Relaxed point defects in K2NaY2As3O12 (I41/acd)

Each is one defect in a periodic cell, named by the atoms that it adds and removes. Nearby atoms may have rearranged, and its site needn't be the most stable one. Unless it was free, the lattice is the bulk crystal's, which may come from another functional.

Ge in place of one As atom (As11GeK8Na4O48Y8, charge +1, atomic moments summing to 1.7 μB), loosely relaxed in r2SCAN:
80
Lattice="6.6255 -6.6255 6.517 6.6255 6.6255 6.517 -6.6255 -6.6255 6.517" pbc="T T T"
K 1.662 -0.043 3.226
Y 3.314 -3.318 3.266
Na -0.003 -3.307 4.892
O 2.669 -3.954 5.312
O -2.669 -2.67 5.313
O 3.894 2.695 5.288
O 4.536 -5.986 5.902
O 2.057 0.685 5.884
K -3.299 -4.976 6.501
As 3.315 -4.974 6.51
K 3.299 -1.648 6.5
As 3.302 1.67 6.509
Y 0.005 -6.599 6.557
Y -0.005 -0.024 6.556
O 2.101 -5.99 7.134
O -0.572 -4.509 7.078
O 0.574 -2.114 7.077
O 4.518 0.642 7.094
O 7.19 2.109 7.077
O 6.064 4.514 7.076
O 3.947 -3.943 7.708
O 2.688 2.68 7.729
As 0.001 -3.312 8.144
Na 6.616 -3.318 8.067
As 6.626 3.312 8.145
O -0.63 -7.259 8.582
O 5.993 -6 8.56
O 7.258 -0.626 8.561
O 0.633 0.633 8.581
O 3.956 -7.831 9.196
O -2.676 -5.413 9.157
O 1.198 -3.884 9.211
O -1.197 -2.739 9.21
O 2.678 -1.212 9.156
O 9.296 1.205 9.196
O 5.423 2.749 9.213
O 7.83 3.875 9.213
Y -3.286 -3.317 9.733
Y 3.289 -3.308 9.733
K 4.965 0.042 9.745
Y 3.313 -9.933 9.783
As -1.661 -6.628 9.78
K 1.665 -6.612 9.79
As 4.982 -6.613 9.78
As 1.663 0.002 9.779
As 8.27 -0.013 9.78
O 7.792 -3.944 10.223
O 5.461 -2.683 10.222
O -1.203 -10.513 10.341
O 1.204 -9.366 10.341
O -2.673 -7.848 10.388
O 3.996 -5.369 10.405
O 9.256 -1.257 10.404
O 2.675 1.223 10.389
O 6.008 -7.205 11.001
O -0.641 -5.982 10.978
O 0.643 -0.644 10.977
O 7.245 0.579 11.002
As 0 -9.939 11.403
Na -0.002 -3.315 11.394
Ge 6.625 -3.313 11.404
O 2.737 -2.693 11.805
O 2.091 -7.263 12.419
O 4.57 -0.68 12.405
O 0.573 -11.143 12.465
O -0.574 -8.735 12.464
O 5.996 -4.478 12.586
O 7.258 -2.146 12.582
As 3.311 -8.276 13.028
Y -0.005 -6.628 13.023
As 3.327 -1.668 13.028
Y 0.005 -0.001 13.023
K 3.272 -4.973 13.063
K 9.981 -1.651 13.062
O 2.108 -0.643 13.611
O 4.526 -7.26 13.65
O 2.679 -9.307 14.226
O 3.94 -2.68 14.246
Na 6.626 -3.319 14.74
K 4.962 -6.639 16.306

Ge in place of one As atom (As11GeK8Na4O48Y8, atomic moments summing to 0.8 μB), loosely relaxed in r2SCAN:
80
Lattice="6.6255 -6.6255 6.517 6.6255 6.6255 6.517 -6.6255 -6.6255 6.517" pbc="T T T"
O 1.201 -2.747 2.707
K 1.671 -0.011 3.247
Y 3.286 3.285 3.241
Y -3.303 -3.312 3.271
Y 3.314 -3.316 3.273
Na 0.002 -3.318 4.91
O 2.668 -3.96 5.315
O -2.658 -2.665 5.309
O 3.926 2.676 5.305
O 4.527 -5.998 5.904
O 2.08 0.647 5.925
O 6.055 -2.119 5.96
Y -0.014 -6.627 6.547
K -3.316 -4.965 6.518
As 3.301 -4.989 6.513
K 3.316 -1.663 6.52
Y 0.015 -0.004 6.545
As 3.316 1.654 6.519
Y 6.623 6.615 6.515
O 2.086 -6.016 7.119
O -0.565 -4.518 7.072
O 0.56 -2.112 7.076
O 4.539 0.632 7.109
O 7.198 2.107 7.085
O 6.055 4.504 7.085
O 3.925 -3.969 7.716
O 2.709 2.671 7.74
Na 6.562 -3.379 8.118
As -0.005 -3.317 8.149
As 6.629 3.306 8.154
O -0.611 -7.278 8.588
O 5.986 -6.012 8.56
O 7.269 -0.608 8.563
O 3.958 -7.838 9.199
O -2.646 -5.424 9.155
O 1.195 -3.892 9.208
O -1.207 -2.744 9.208
O 2.645 -1.203 9.152
O 9.3 1.211 9.205
O 5.431 2.738 9.226
As -1.644 -6.639 9.784
K 1.676 -6.607 9.785
As 4.978 -6.611 9.786
Y 3.32 -3.287 9.766
As 1.645 0.014 9.781
K 4.957 0.002 9.764
As 8.276 -0.012 9.79
O 7.852 -3.963 10.16
O 5.382 -2.671 10.163
O -1.198 -10.515 10.345
O 1.207 -9.372 10.351
O -2.661 -7.856 10.397
O 3.987 -5.378 10.413
O 9.264 -1.249 10.416
O 2.666 1.227 10.394
O 6.013 -7.199 11.002
O -0.62 -6.003 10.985
O 0.622 -0.623 10.98
O 7.242 0.576 11.006
Ge 6.62 -3.314 11.224
As 0.003 -9.945 11.413
Na -0.038 -3.347 11.396
O 2.697 -2.678 11.828
O 2.103 -7.256 12.416
O 4.546 -0.648 12.443
O 0.568 -11.148 12.479
O 6.026 -4.418 12.527
O 7.22 -2.204 12.519
As 3.33 -8.263 13.025
Y 0.006 -6.637 13.037
As 3.312 -1.657 13.038
K 3.286 -4.958 13.058
K 9.963 -1.67 13.055
O 4.543 -7.234 13.633
O 2.089 -0.635 13.629
O 2.711 -9.284 14.227
O 3.92 -2.672 14.259
Na 6.639 -3.325 14.729
O 7.239 -5.97 15.102
K 4.951 -6.654 16.301
